Relaxed point defects in ScNb2O6 (P21/c)

Each is one defect in a periodic cell, named by the atoms that it adds and removes. Nearby atoms may have rearranged, and its site needn't be the most stable one. Unless it was free, the lattice is the bulk crystal's, which may come from another functional.

One O vacancy (Nb16O47Sc8, net moment 1.9 μB), relaxed in r2SCAN:
71
Lattice="0 9.5408 0 -7.4696 -14.3112 -5.6932 -15.7576 0 -0.0137" pbc="T T T"
Sc -15.406 -9.57 -5.696
Sc -7.419 -4.748 -5.578
O -21.331 -5.747 -5.492
O -21.287 -10.498 -5.425
O -13.42 -10.474 -5.437
O -13.411 -5.69 -5.413
O -19.834 -8.094 -4.983
O -19.892 -3.348 -5.044
O -11.95 -3.281 -4.981
Nb -10.164 -7.205 -4.941
O -12.017 -8.149 -4.844
Nb -17.938 -7.087 -4.839
O -16.259 -6.257 -4.681
Nb -10.1 -2.347 -4.67
O -16.383 -11.092 -4.622
O -8.418 -11.05 -4.569
O -8.465 -6.237 -4.62
Nb -18.142 -2.479 -4.547
O -6.748 -8.678 -3.975
O -14.556 -3.845 -3.974
O -14.656 -8.725 -3.911
Nb -12.828 -4.666 -3.918
O -6.706 -3.811 -3.937
O -18.898 -5.746 -3.705
Nb -12.95 0.062 -3.727
Nb -5.094 0.059 -3.706
O -11.067 -5.701 -3.621
Nb -4.863 -4.644 -3.571
O -18.945 -0.955 -3.6
O -11.053 -0.951 -3.568
O -17.451 1.427 -3.215
O -9.558 -3.377 -3.111
O -9.643 1.42 -3.138
O -17.328 -3.349 -3.015
Sc -7.756 -7.168 -2.888
Sc -15.513 -2.332 -2.905
Sc -15.595 -7.046 -2.832
O -5.908 -6.201 -2.78
Sc -7.609 -2.454 -2.801
O -13.638 -6.159 -2.594
O -13.611 -1.438 -2.564
O -5.734 -1.378 -2.57
O -4.265 1.072 -2.168
O -12.144 -3.847 -2.131
O -12.183 0.94 -2.091
Nb -2.769 -4.666 -1.95
Nb -10.287 0.042 -1.911
Nb -18.135 0.072 -1.909
Nb -10.395 4.679 -1.913
O -16.482 -0.815 -1.784
O -8.607 -0.825 -1.78
O -16.533 3.858 -1.797
O -8.658 3.884 -1.764
O -14.786 1.54 -1.108
O -6.851 1.601 -1.136
Nb -5.145 2.689 -1.12
O -6.869 6.228 -1.062
O -14.781 6.252 -1.133
Nb -13.132 2.454 -0.978
Nb -5.065 6.997 -0.996
O -3.394 -1.319 -0.858
O -11.249 -1.457 -0.806
Nb -13.16 7.177 -0.844
O -11.255 3.315 -0.744
O -3.291 3.362 -0.675
O -1.893 1.027 -0.289
O -9.78 5.742 -0.328
O -9.826 0.943 -0.248
Sc -15.793 4.68 -0.164
O -1.819 5.744 -0.212
Sc -7.776 0.106 -0.073
